Relaxed surfaces of MoTeSe (P-3m1)

Miller indices refer to the conventional cell with roughly a = 3.4 Å, c = 13.6 Å. A slab's termination, or an adsorbate's site, needn't be the most stable one. Unless it was free, the lattice is the bulk crystal's, which may come from another functional.

A (0001) slab (2 Mo, 2 Se and 2 Te atoms), relaxed in r2SCAN+rVV10:
6
Lattice="3.422 0 0 -1.711 2.9635 0 0 0 24.679" pbc="T T F"
Te 0 1.976 7.291
Mo 1.711 0.988 9.141
Se 0 1.976 10.746
Se 1.711 0.988 13.933
Mo 0 1.976 15.538
Te 1.711 0.988 17.388

A (0001) slab (2 Mo, 2 Se and 2 Te atoms), relaxed in r2SCAN+rVV10:
6
Lattice="3.422 0 0 -1.711 2.9635 0 0 0 25.0512" pbc="T T F"
Se 1.711 0.988 7.278
Mo 0 1.976 8.881
Te 1.711 0.988 10.734
Te 0 1.976 14.318
Mo 1.711 0.988 16.17
Se 0 1.976 17.774
